Relaxed surfaces of Cu2ZnGeO4 (P2/c)

Miller indices refer to the conventional cell with roughly a = 6.0 Å, b = 6.0 Å, c = 5.2 Å, beta = 106.8°. A slab's termination, or an adsorbate's site, needn't be the most stable one. Unless it was free, the lattice is the bulk crystal's, which may come from another functional.

A (001) slab (12 Cu, 6 Ge, 24 O and 6 Zn atoms), relaxed in r2SCAN:
48
Lattice="5.9708 0 0 0 6.0755 0 0 0 27.4749" pbc="T T F"
O 3.779 2.4 7.101
O 3.982 5.112 7.247
Zn 2.998 0.691 7.641
Cu 5.753 5.073 7.651
Cu 5.558 2.455 7.753
Ge 2.842 3.793 7.777
O 1.596 5.171 7.901
O 1.409 2.446 8.23
O 3.121 3.695 9.599
O 3.094 0.909 9.674
Cu 4.871 0.954 10.125
Ge 1.87 2.26 10.065
Zn 1.87 5.371 10.057
Cu 4.893 3.69 10.165
O 0.688 0.901 10.517
O 0.702 3.689 10.671
O 2.383 2.385 11.933
O 2.393 5.159 12.084
Zn 1.203 0.71 12.528
Cu 4.16 2.392 12.517
Ge 1.198 3.802 12.526
Cu 4.175 5.12 12.514
O 5.957 5.158 12.95
O 5.934 2.403 13.102
O 1.678 3.673 14.373
O 1.656 0.917 14.525
Ge 0.444 2.273 14.949
Zn 0.439 5.365 14.947
Cu 3.438 0.956 14.961
Cu 3.453 3.684 14.957
O 5.22 0.916 15.391
O 5.23 3.69 15.542
O 0.94 2.387 16.804
O 0.954 5.174 16.958
Cu 2.72 2.385 17.31
Zn 5.743 0.704 17.417
Ge 5.742 3.815 17.41
Cu 2.741 5.122 17.35
O 4.519 5.167 17.801
O 4.492 2.38 17.876
O 0.232 3.63 19.245
O 0.046 0.904 19.574
Ge 4.77 2.282 19.698
Cu 2.055 3.62 19.722
Cu 1.86 1.003 19.824
Zn 4.615 5.385 19.833
O 3.63 0.964 20.228
O 3.834 3.675 20.374

A (12-1) slab (20 Cu, 10 Ge, 40 O and 10 Zn atoms), relaxed in r2SCAN:
80
Lattice="6.6469 0 0 1.4878 10.6463 0 0 0 25.5273" pbc="T T F"
O 2.168 2.837 7.102
O 3.582 0.021 7.217
O 0.853 5.804 7.245
O 6.245 8.219 7.454
Cu 3.432 9.948 7.647
Cu 0.695 1.941 7.658
Zn 3.741 1.972 7.732
Zn 2.361 4.597 7.746
O 1.72 9.213 7.849
Cu 5.946 4.993 7.919
Ge 1.192 7.406 7.939
Ge 6.586 10.023 7.894
Cu 4.617 7.51 7.961
O 5.729 1.12 8.06
O 4.417 4.08 8.401
O 2.962 6.788 8.378
O 6.33 9.893 9.691
O 3.51 2.083 9.804
O 7.594 7.225 9.763
O 2.251 4.674 9.859
Zn 5.345 1.227 10.152
Ge 3.967 3.842 10.175
Cu 5.964 6.463 10.239
Cu 4.748 9.069 10.208
Ge 2.677 6.515 10.28
Cu 1.972 1.294 10.431
Cu 0.632 3.923 10.356
Zn 1.421 9.227 10.415
O 4.338 5.705 10.666
O 3.167 8.274 10.707
O 5.652 3.186 10.839
O 0.423 0.474 10.987
O 3.563 3.59 12.11
O 2.178 6.347 12.069
O 4.87 1.074 12.351
O 7.557 9.192 12.384
Cu 7.291 5.481 12.591
Cu 1.931 2.871 12.657
Ge 5.239 2.921 12.734
Ge 6.567 0.301 12.794
Zn 3.947 5.61 12.775
Zn 2.7 8.258 12.752
Cu 3.228 0.352 12.87
Cu 6.002 8.387 12.937
O 5.737 4.676 13.144
O 6.936 2.148 13.177
O 3.083 10.278 13.417
O 4.469 7.521 13.458
O 4.736 2.748 14.54
O 6.154 0.036 14.689
O 3.48 5.594 14.82
O 2.309 8.163 14.861
Cu 3.187 1.928 15.096
Zn 5.226 4.641 15.113
Ge 3.97 7.353 15.248
Cu 6.015 9.945 15.172
Cu 1.899 4.799 15.32
Cu 7.329 7.405 15.288
Zn 6.461 1.995 15.375
Ge 2.68 10.027 15.353
O 1.649 1.139 15.723
O 4.396 9.195 15.668
O 6.964 3.975 15.836
O 5.7 6.643 15.764
O 3.685 7.081 17.15
O 2.23 9.788 17.126
O 6.077 2.102 17.467
Ge 6.707 3.845 17.633
Cu 2.03 6.358 17.566
Ge 5.455 6.462 17.589
Cu 7.347 8.875 17.608
O 4.927 4.655 17.678
Zn 1.418 1.251 17.796
Zn 4.286 9.272 17.781
Cu 4.464 1.281 17.869
Cu 3.215 3.92 17.88
O 7.049 5.65 18.073
O 1.577 3.201 18.31
O 5.794 8.064 18.283
O 2.992 0.385 18.425

A (010) slab (8 Cu, 4 Ge, 16 O and 4 Zn atoms), relaxed in r2SCAN:
32
Lattice="5.0756 0 0 -1.6975 5.7245 0 0 0 24.8663" pbc="T T F"
Zn 0.42 2.862 7.22
O 3.853 1.854 7.255
O 2.063 3.871 7.255
Cu 3.807 0 7.381
Ge 2.958 2.862 8.547
Cu 1.269 0 8.812
O 1.359 1.843 8.768
O -0.519 3.881 8.768
Cu 3.807 0 10.044
O 3.877 1.87 10.024
O 2.039 3.855 10.024
Ge 0.42 2.862 10.19
Cu 1.269 0 11.505
O 1.181 1.83 11.532
O -0.341 3.894 11.532
Zn 2.958 2.862 11.692
Zn 0.42 2.862 13.174
O 3.719 1.83 13.334
O 2.197 3.894 13.334
Cu 3.807 0 13.361
Ge 2.958 2.862 14.676
Cu 1.269 0 14.822
O 1.339 1.87 14.843
O -0.499 3.855 14.843
Cu 3.807 0 16.054
O 3.897 1.843 16.098
O 2.019 3.881 16.098
Ge 0.42 2.862 16.319
Cu 1.269 0 17.485
O 1.315 1.854 17.611
Zn 2.958 2.862 17.646
O -0.475 3.871 17.611

A (12-3) slab (28 Cu, 14 Ge, 56 O and 14 Zn atoms), relaxed in r2SCAN:
112
Lattice="9.0051 0 0 1.9054 13.2621 0 0 0 24.7075" pbc="T T F"
O 1.765 1.078 6.847
O 0.792 4.235 7.054
Cu 2.717 12.74 7.199
Cu 1.968 5.736 7.319
O 3.009 7.3 7.332
Zn 2.395 9.209 7.322
O 1.835 11.102 7.319
Ge 1.278 2.606 7.499
O 9.788 9.17 8.519
O 5.842 12.331 8.52
O 8.768 12.558 8.464
Zn 3.178 0.75 8.634
Zn 8.475 4.58 8.616
Ge 9.564 10.99 8.649
Cu 8.024 0.698 8.717
O 2.59 2.797 8.743
O 3.856 9.293 8.689
Cu 4.863 10.844 8.737
O 9.051 2.272 8.79
O 4.86 5.769 8.766
O 7.608 6.278 8.76
Ge 4.108 7.456 8.799
Cu 8.674 7.743 8.793
Cu 3.714 4.311 8.853
Zn 7.239 12.564 9.865
O 6.845 4.164 9.954
Ge 6.297 5.961 10.009
O 5.625 7.758 9.955
Cu 6.837 9.196 10.058
O 8.11 10.565 10.065
Cu 5.667 2.759 10.187
O 0.775 4.364 10.154
Cu 1.882 5.82 10.225
O 2.943 7.316 10.181
Zn 2.315 9.235 10.195
O 10.575 11.143 10.19
O 1.928 0.817 10.324
O 4.571 1.296 10.267
Ge 1.265 2.589 10.307
Cu 2.738 12.585 10.296
Zn 8.209 4.258 11.508
O 8.667 12.684 11.509
Cu 7.912 0.843 11.553
Ge 3.356 0.985 11.644
O 8.99 2.339 11.576
O 2.642 2.825 11.576
Cu 3.845 4.249 11.576
O 5.051 5.651 11.571
O 7.436 6.246 11.568
Cu 8.665 7.664 11.633
Ge 9.186 10.902 11.58
O 5.756 12.481 11.594
O 9.887 9.092 11.734
Cu 4.609 11.063 11.712
Zn 4.23 7.656 11.756
O 3.52 9.591 11.811
O 7.907 10.642 12.896
Cu 6.818 9.17 12.996
O 10.545 11.141 12.974
Zn 7.197 12.577 12.951
O 2.086 0.724 13.139
O 4.47 1.319 13.137
Cu 5.677 2.722 13.131
O 6.879 4.146 13.132
O 9.537 4.632 13.132
Ge 6.165 5.986 13.064
O 5.671 7.752 13.114
Ge 2.241 9.33 13.128
Cu 2.762 12.568 13.074
Zn 1.312 2.712 13.2
Cu 1.609 6.128 13.154
O 2.76 7.549 13.199
Ge 8.256 4.382 14.401
O 4.951 5.674 14.441
O 7.594 6.153 14.383
Cu 8.688 7.648 14.412
Cu 7.64 1.151 14.483
Cu 3.855 4.211 14.521
O 9.857 9.09 14.518
Zn 9.112 10.998 14.513
O 8.484 12.917 14.526
O 8.746 2.606 14.554
O 3.317 9.668 14.642
Cu 4.59 11.036 14.65
Ge 3.224 1.01 14.699
O 2.677 2.806 14.753
Zn 4.187 7.668 14.842
O 5.802 12.475 14.752
O 1.914 0.692 15.948
O 4.661 1.202 15.941
Cu 5.807 2.66 15.854
O 9.476 4.699 15.918
Cu 2.753 12.489 15.914
Ge 7.319 12.777 15.909
O 6.932 4.174 15.964
Cu 1.498 6.272 15.99
Cu 6.564 9.388 15.971
O 7.571 10.94 16.018
Zn 1.046 2.391 16.091
Zn 6.344 6.221 16.073
Ge 1.863 9.242 16.059
O 2.659 7.675 16.243
O 5.585 7.902 16.188
O 1.639 11.063 16.188
Ge 8.243 4.365 17.209
Cu 7.553 1.234 17.389
O 9.592 9.131 17.389
Zn 9.032 11.024 17.385
O 8.418 12.932 17.375
Cu 8.71 7.492 17.508
O 8.73 2.736 17.654
O 7.757 5.893 17.86
